Relaxed structures from a DFT study of randomly placed Os vacancies in Os2Al3 (I4/mmm); 6.0 per 100 lattice sites, or 15% of the Os sites

They can include metastable forms, forms that only their symmetry keeps from distorting, and reference structures, such as a clean host or a free molecule. Many lattices were held, and may come from another functional. Learned potentials proposed many of the starting structures, and made any amorphous part.

A periodic cell (120 Al and 68 Os atoms), relaxed in PBEsol with the lattice free:
188
Lattice="6.1442 12.3322 -0.0047 -12.323 6.1833 -0.0028 0.0005 -0.0056 14.2498" pbc="T T T"
Al -3.083 9.286 0.01
Al 3.045 9.265 0.008
Al -6.159 15.447 0.001
Al 0.024 6.114 0.141
Al 3.045 6.125 0.084
Al 0.024 9.301 0.084
Os -10.742 7.709 1.439
Os -1.596 13.866 1.382
Os 1.574 13.878 1.386
Os -7.697 4.622 1.504
Os -4.632 4.622 1.524
Os -1.584 4.631 1.498
Os -4.6 7.706 1.454
Os -1.533 7.718 1.523
Os -7.7 10.769 1.504
Os -4.648 10.799 1.462
Os -1.555 10.825 1.492
Os 4.624 10.824 1.533
Os -7.756 13.883 1.472
Os -4.625 13.884 1.475
Os 1.508 4.548 1.61
Os 1.517 7.707 1.603
Os 1.559 10.822 1.553
Os -4.622 16.98 1.554
Al -0.189 2.883 2.547
Al -0.025 15.331 2.634
Al -0.015 0.088 2.744
Al -6.183 9.185 2.736
Al -3.117 9.299 2.692
Al -6.167 12.349 2.661
Al -0.022 12.415 2.658
Al -3.068 3.009 2.756
Al -9.163 6.231 2.76
Al -6.194 6.239 2.756
Al -3.11 6.153 2.845
Al -9.139 9.168 2.768
Al -0.042 9.326 2.837
Al 3.127 9.273 2.834
Al -9.239 12.28 2.845
Al -3.095 12.351 2.811
Al 3.152 12.474 2.763
Al -6.183 15.394 2.789
Al -3.077 15.373 2.822
Al -0.057 6.135 2.863
Al 1.441 4.431 4.3
Al -4.695 4.561 4.345
Al 1.532 7.754 4.273
Al 1.526 10.888 4.338
Al 4.652 10.85 4.313
Al -4.63 16.983 4.296
Al -1.54 4.516 4.361
Al -7.645 4.584 4.382
Al -10.799 7.755 4.395
Al -4.559 7.805 4.418
Al -1.666 7.827 4.396
Al -7.578 10.845 4.405
Al -4.638 10.792 4.445
Al -1.608 10.776 4.424
Al -7.63 13.777 4.413
Al -4.728 13.795 4.401
Al -1.42 13.869 4.428
Al 1.42 13.877 4.408
Al -7.677 7.709 4.481
Al -1.345 1.724 4.615
Os 0.007 6.143 5.52
Os 2.998 6.11 5.549
Os -3.082 6.138 5.606
Os -9.243 6.154 5.646
Os -6.142 6.158 5.638
Os -9.221 9.278 5.634
Os -0.003 9.275 5.614
Os 3.104 9.263 5.561
Os 3.102 12.406 5.594
Os -6.184 15.426 5.616
Os -3.087 15.376 5.586
Os -3.145 3.074 5.672
Os -12.286 6.18 5.685
Os -6.141 9.267 5.725
Os -3.07 12.371 5.652
Al 1.438 4.516 7.027
Al 1.605 7.701 7.001
Al -7.694 4.625 7.123
Al -4.646 4.632 7.146
Al -1.484 4.634 7.128
Al -1.491 7.575 7.066
Al -10.778 7.733 7.135
Al -4.614 7.689 7.142
Al 4.578 10.776 7.142
Al -4.671 10.868 7.115
Al -1.51 10.901 7.074
Al 1.601 10.893 7.06
Al -7.758 13.819 7.123
Al -4.664 13.904 7.141
Al -4.617 16.94 7.141
Al -1.541 1.535 7.223
Al -7.749 7.691 7.183
Al -7.775 10.91 7.174
Al -1.56 13.926 7.186
Al 1.589 13.856 7.223
Os 0.015 9.3 8.376
Os -3.07 6.2 8.592
Os 3.01 9.2 8.625
Os -6.183 9.29 8.603
Os -3.082 12.316 8.601
Os -6.212 15.375 8.625
Os -3.084 15.433 8.641
Os -6.138 3.082 8.662
Os -3.028 3.131 8.674
Os 0.006 3.109 8.701
Os -9.254 6.172 8.666
Os -6.162 6.175 8.655
Os -9.317 9.315 8.658
Os -6.16 12.336 8.695
Os -0.005 12.348 8.672
Os 3.058 12.303 8.684
Os 6.13 12.323 8.658
Al 1.372 7.57 9.642
Al -1.583 7.861 9.609
Al 1.51 4.817 9.846
Al -4.563 7.794 9.843
Al -1.603 10.656 9.804
Al -7.829 13.805 9.843
Al -7.698 4.647 9.927
Al -4.582 4.678 9.937
Al -1.438 4.803 9.878
Al -10.787 7.703 9.931
Al -7.729 7.754 9.917
Al -4.513 10.686 9.864
Al 1.485 10.711 9.928
Al 4.586 10.732 9.93
Al -7.814 10.873 9.891
Al -4.597 13.887 9.925
Al -1.577 13.878 9.928
Al -4.671 16.935 9.91
Al -1.547 1.526 9.955
Al 1.575 13.897 9.951
Al -6.144 3.1 11.445
Al 0.034 3.141 11.432
Al -3.031 3.159 11.421
Al -9.274 6.163 11.447
Al -6.144 6.211 11.417
Al -9.326 9.327 11.432
Al -6.173 9.294 11.407
Al -6.163 12.314 11.407
Al -3.06 12.287 11.423
Al -0.025 12.307 11.417
Al 3.04 12.277 11.438
Al -6.216 15.373 11.432
Al -3.086 15.432 11.448
Al -3.025 6.284 11.478
Al -0.052 9.112 11.521
Al 2.996 9.134 11.489
Al -6.174 18.486 11.452
Al 2.887 6.306 11.701
Al 0.038 6.393 11.697
Al -2.942 9.099 11.658
Os -1.539 1.547 12.681
Os -7.692 4.656 12.71
Os -4.599 4.668 12.682
Os -1.504 4.705 12.717
Os -7.728 7.74 12.674
Os 1.492 10.719 12.699
Os -7.75 10.823 12.697
Os -4.598 10.761 12.677
Os 4.583 10.76 12.715
Os -4.63 13.864 12.688
Os -1.542 13.873 12.687
Os 1.56 13.882 12.682
Os -4.655 16.937 12.704
Os 1.497 4.66 12.822
Os -10.792 7.724 12.765
Os -4.664 7.717 12.793
Os -1.51 10.758 12.763
Os -7.722 13.867 12.769
Al -6.138 3.118 14.181
Al -3.087 3.135 14.201
Al -0.026 3.102 14.202
Al -9.247 6.108 14.22
Al -6.174 6.132 14.241
Al -3.093 6.142 14.242
Al -9.237 9.305 14.23
Al -6.19 9.299 14.207
Al -6.149 12.313 14.191
Al -3.125 12.31 14.202
Al 0.022 12.315 14.196
Al 3.074 12.282 14.215
Al -3.124 15.45 14.22
Al -6.172 18.455 14.222

A periodic cell (120 Al and 68 Os atoms), relaxed in PBEsol with the lattice free:
188
Lattice="-12.3263 0.0086 -0.0083 0.0096 -0.0079 14.239 -0.0108 15.4189 -0.0087" pbc="T T T"
Al -0.008 0.041 0.002
Al -9.217 3.077 -0.005
Al -0.01 6.14 0.026
Al -6.18 9.277 0.015
Al -3.077 9.279 0.034
Al -0.025 9.283 0.024
Al -9.259 6.129 0.057
Os -4.58 4.582 1.419
Os -10.782 1.536 1.482
Os -7.655 1.5 1.526
Os -10.845 4.552 1.549
Os -7.691 4.58 1.505
Os -1.565 4.634 1.475
Os -10.786 7.706 1.5
Os -7.702 7.69 1.456
Os -4.636 7.722 1.525
Os -1.557 7.709 1.526
Os -10.79 10.833 1.476
Os -7.716 10.836 1.507
Os -4.646 10.807 1.536
Os -7.664 13.91 1.468
Os -1.631 13.939 1.502
Os -1.549 10.863 1.555
Al -3.091 2.871 2.497
Al -0.234 2.872 2.544
Al -5.911 15.416 2.502
Al 0.002 0.003 2.705
Al -6.053 3.008 2.742
Al -6.16 6.127 2.662
Al -9.225 9.247 2.662
Al -12.238 12.443 2.725
Al -9.299 12.44 2.742
Al -9.318 15.361 2.731
Al -3.081 0.105 2.782
Al -9.203 3.061 2.84
Al -9.261 6.127 2.819
Al -3.104 6.136 2.807
Al -12.294 6.189 2.819
Al -6.231 9.248 2.821
Al -12.317 9.286 2.793
Al -3.091 9.26 2.819
Al -6.157 12.399 2.784
Al -3.198 12.449 2.778
Al -7.606 1.447 4.309
Al -10.914 4.464 4.314
Al -1.527 4.516 4.306
Al -1.533 7.711 4.288
Al -4.653 10.819 4.296
Al -1.557 10.869 4.281
Al -1.54 13.91 4.299
Al -7.66 13.967 4.338
Al -10.852 1.568 4.357
Al -4.618 4.582 4.379
Al -7.577 4.658 4.355
Al -4.715 7.62 4.364
Al -7.704 7.676 4.436
Al -10.704 7.827 4.38
Al -10.707 10.769 4.374
Al -7.785 10.779 4.354
Al -10.808 13.922 4.446
Al -4.477 1.56 4.582
Al -1.553 1.731 4.595
Al -4.773 14.151 4.597
Os -9.293 6.093 5.547
Os -3.055 6.119 5.546
Os -12.303 6.154 5.549
Os -3.109 9.256 5.546
Os -9.227 0.042 5.628
Os -6.127 3.033 5.628
Os -9.203 3.071 5.557
Os -6.174 9.255 5.601
Os -0.019 9.276 5.589
Os -0.007 12.336 5.626
Os -9.235 12.376 5.627
Os -6.183 12.366 5.604
Os -3.133 12.413 5.563
Os -0.027 0.027 5.674
Os -2.989 0.026 5.773
Al -4.629 7.682 7.033
Al -7.709 1.525 7.139
Al -10.794 1.573 7.111
Al -10.792 4.577 7.073
Al -4.59 4.582 7.067
Al -1.511 4.615 7.071
Al -7.741 4.673 7.125
Al -7.802 7.641 7.083
Al -10.731 7.727 7.079
Al -1.538 7.73 7.071
Al -10.8 10.796 7.105
Al -7.731 10.805 7.103
Al -4.604 10.825 7.108
Al -1.56 10.802 7.103
Al -7.701 13.889 7.132
Al -4.598 1.53 7.203
Al -1.528 13.821 7.174
Al -10.787 13.879 7.158
Al -4.622 13.865 7.2
Al -1.491 1.514 7.271
Os -12.32 6.178 8.509
Os -3.101 6.155 8.491
Os -6.209 9.205 8.501
Os -12.314 3.115 8.619
Os -9.27 3.095 8.612
Os -6.155 3.11 8.585
Os -3.047 3.094 8.647
Os -6.146 6.153 8.573
Os -12.299 9.213 8.618
Os -3.077 9.241 8.556
Os -9.254 9.268 8.639
Os -9.243 12.298 8.639
Os -6.167 12.335 8.643
Os -9.243 15.417 8.633
Os -6.157 0.001 8.714
Os -3.085 0.005 8.711
Os -3.081 12.302 8.658
Os -0.011 12.313 8.654
Os -12.311 15.415 8.669
Al -4.602 7.711 9.747
Al -7.778 4.727 9.821
Al -1.538 4.72 9.776
Al -10.696 4.773 9.792
Al -10.719 7.578 9.804
Al -7.776 7.613 9.793
Al -10.79 1.561 9.938
Al -7.723 1.586 9.905
Al -4.603 4.664 9.907
Al -1.571 7.661 9.885
Al -7.649 10.735 9.923
Al -4.652 10.721 9.89
Al -1.553 10.712 9.924
Al -10.814 10.794 9.918
Al -10.767 13.845 9.913
Al -7.74 13.847 9.918
Al -4.616 13.837 9.933
Al -1.538 13.857 9.923
Al -1.507 1.549 9.968
Al -4.602 1.601 9.953
Al -9.237 0.017 11.444
Al -6.173 0.009 11.421
Al -9.261 3.142 11.417
Al -6.196 3.139 11.395
Al -12.294 9.193 11.405
Al -9.269 9.197 11.42
Al -9.226 12.281 11.436
Al -6.174 12.314 11.436
Al -3.068 12.298 11.445
Al -12.316 15.393 11.441
Al -3.078 15.391 11.423
Al -2.973 3.23 11.461
Al -0.032 3.227 11.478
Al -0.056 6.085 11.536
Al -6.114 6.259 11.481
Al -6.081 9.11 11.512
Al -3.186 9.135 11.537
Al -0.035 12.304 11.456
Al -9.244 6.19 11.569
Al -3.1 6.186 11.578
Os -10.804 1.567 12.706
Os -7.696 1.576 12.681
Os -4.579 1.575 12.682
Os -1.541 1.556 12.671
Os -7.689 4.638 12.732
Os -4.647 4.621 12.714
Os -7.685 10.736 12.679
Os -1.557 10.736 12.703
Os -10.793 10.78 12.701
Os -4.632 10.792 12.742
Os -10.777 13.857 12.707
Os -7.716 13.867 12.718
Os -4.631 13.883 12.711
Os -10.768 4.636 12.775
Os -10.814 7.692 12.774
Os -7.703 7.708 12.766
Os -1.532 7.702 12.758
Os -1.541 13.869 12.771
Al -6.2 0.052 14.109
Al -2.959 3.225 14.062
Al -9.231 0.025 14.201
Al -3.058 0.028 14.194
Al -6.17 3.039 14.231
Al -0.036 3.099 14.166
Al -6.156 6.168 14.21
Al -3.079 6.196 14.21
Al -9.243 9.275 14.208
Al -9.211 12.299 14.201
Al -6.183 12.296 14.218
Al -3.083 12.282 14.224
Al -0.026 12.302 14.219

A periodic cell (120 Al and 68 Os atoms), relaxed in PBEsol with the lattice free:
188
Lattice="6.1531 12.3264 0.0056 -12.3276 6.1739 0.0069 -0.0058 3.0909 14.2298" pbc="T T T"
Al -0.01 0.021 0.014
Al -3.117 6.11 0.003
Al -0.018 6.131 0.003
Al 3.049 9.235 0.024
Al -6.138 9.257 0.039
Al -0.003 9.264 0.01
Al -9.254 12.322 0.031
Al -6.162 12.346 0.008
Al -0.014 12.329 0.008
Al -0.031 15.387 0.025
Al -9.262 6.21 0.142
Al -6.055 6.229 0.075
Al -9.24 9.277 0.055
Al -3.062 15.432 0.06
Os -4.627 4.578 1.484
Os 1.488 4.586 1.513
Os -7.662 4.685 1.542
Os -7.701 7.735 1.546
Os -1.554 7.691 1.503
Os 1.529 7.679 1.525
Os -10.858 7.758 1.536
Os -4.619 10.785 1.519
Os -1.575 10.773 1.521
Os 1.55 10.819 1.522
Os 4.63 10.781 1.476
Os -4.631 13.909 1.505
Os -1.546 13.888 1.515
Os 1.563 13.904 1.523
Os -7.696 10.8 1.552
Os -7.727 13.861 1.557
Os -4.623 16.989 1.563
Al -0.263 3.093 2.518
Al -5.961 6.339 2.594
Al -3.036 6.09 2.692
Al 3.162 12.41 2.745
Al -3.012 3.105 2.765
Al -0.072 6.098 2.751
Al -3.178 9.14 2.752
Al -6.076 9.188 2.758
Al -9.257 9.255 2.84
Al -0.002 9.265 2.788
Al 3.053 9.255 2.792
Al -9.306 12.288 2.82
Al -6.131 12.35 2.795
Al -0.015 12.331 2.794
Al -3.09 12.351 2.786
Al -6.179 15.414 2.799
Al -3.052 15.441 2.825
Al -0.02 15.404 2.841
Al -6.267 18.578 2.767
Al -9.272 6.239 2.854
Al -7.618 7.674 4.311
Al -1.564 7.694 4.304
Al 1.494 7.7 4.305
Al -10.923 7.822 4.345
Al -7.664 10.808 4.292
Al -4.61 10.795 4.325
Al -1.589 10.758 4.317
Al 1.559 10.823 4.32
Al 4.597 10.787 4.316
Al -7.724 13.861 4.335
Al -4.618 13.888 4.338
Al -1.553 13.863 4.344
Al 1.563 13.878 4.324
Al -4.67 16.976 4.303
Al 1.404 4.511 4.351
Al -4.641 4.692 4.378
Al -1.458 17.078 4.37
Al -1.448 1.727 4.571
Al -1.414 4.436 4.581
Al -4.735 7.503 4.572
Os -9.287 6.215 5.521
Os 0 6.165 5.627
Os -3.136 9.2 5.598
Os 3.063 9.225 5.588
Os -9.21 9.267 5.593
Os -6.17 9.263 5.623
Os -0.02 9.251 5.592
Os -9.295 12.29 5.57
Os -6.167 12.336 5.613
Os -3.088 12.328 5.613
Os -0.013 12.327 5.594
Os 3.102 12.367 5.599
Os -6.178 15.422 5.588
Os -0.01 15.428 5.59
Os -3.08 15.451 5.575
Os -6.194 18.51 5.622
Os -3.144 3.104 5.734
Os -3.009 6.104 5.66
Al -7.625 7.58 6.926
Al 1.418 4.518 7.019
Al -10.808 7.786 7.035
Al -4.655 4.663 7.145
Al -4.635 7.676 7.118
Al -1.528 7.717 7.142
Al 1.54 7.713 7.121
Al -7.698 10.829 7.075
Al -4.61 10.788 7.126
Al -1.557 10.781 7.119
Al 1.521 10.797 7.099
Al -7.739 13.872 7.103
Al -4.622 13.88 7.118
Al -1.574 13.872 7.133
Al -1.556 16.916 7.08
Al -7.708 16.969 7.096
Al -4.626 16.955 7.106
Al -1.545 4.627 7.229
Al 1.499 13.849 7.151
Al 4.616 13.904 7.184
Os -3.028 18.516 8.513
Os -6.215 6.159 8.582
Os -3.109 9.242 8.638
Os 3.089 9.264 8.595
Os -6.234 12.282 8.633
Os -0.022 12.315 8.647
Os 3.076 12.341 8.612
Os -6.164 15.424 8.602
Os -0.02 15.419 8.648
Os -6.108 18.594 8.622
Os 0.019 3.106 8.705
Os 0.059 6.131 8.665
Os -3.148 6.215 8.694
Os 0.013 9.233 8.652
Os -3.133 12.314 8.665
Os -3.114 15.423 8.651
Os 3.072 15.419 8.708
Al -7.722 7.923 9.601
Al -10.532 7.867 9.655
Al -4.87 7.881 9.689
Al -10.594 10.774 9.83
Al -7.662 17.007 9.779
Al -4.658 4.638 9.937
Al -1.527 7.696 9.926
Al 1.649 7.68 9.868
Al -7.769 10.698 9.855
Al -4.72 10.719 9.89
Al -1.573 10.761 9.924
Al 1.56 10.798 9.914
Al 1.529 13.835 9.943
Al -7.756 13.867 9.855
Al -4.685 13.884 9.935
Al -1.564 13.871 9.904
Al -4.62 17.025 9.912
Al -1.583 16.979 9.928
Al -1.572 4.673 9.972
Al 4.613 13.848 9.964
Al 0.113 6.133 11.39
Al -3.212 6.277 11.446
Al 0.032 9.255 11.424
Al -6.256 12.308 11.422
Al -3.104 12.332 11.428
Al -3.109 15.421 11.439
Al -0.031 15.409 11.447
Al 3.042 15.413 11.44
Al 0.099 3.062 11.47
Al -6.187 6.285 11.461
Al -3.182 9.175 11.493
Al 3.175 9.333 11.504
Al -0.043 12.299 11.466
Al 3.16 12.259 11.535
Al -6.242 15.512 11.515
Al -6.146 18.548 11.545
Al -3.072 18.642 11.472
Al -9.205 12.249 11.572
Al -9.206 9.126 11.677
Al -6.25 9.064 11.677
Os -1.547 4.669 12.673
Os -1.527 7.687 12.664
Os 1.576 7.717 12.709
Os -1.604 10.74 12.743
Os -4.678 10.788 12.679
Os 1.541 10.784 12.743
Os -4.67 13.878 12.7
Os -1.57 13.875 12.726
Os 1.531 13.853 12.716
Os 4.629 13.92 12.747
Os -4.595 17.027 12.726
Os -1.558 17.031 12.699
Os 1.496 16.99 12.704
Os -10.76 10.748 12.804
Os -7.71 13.877 12.756
Os -7.683 10.721 12.854
Al -3.166 6.242 14.127
Al 0.043 6.177 14.116
Al -3.132 12.32 14.227
Al -3.087 15.425 14.228
Al 3.052 15.463 14.233
Al -6.156 18.508 14.227
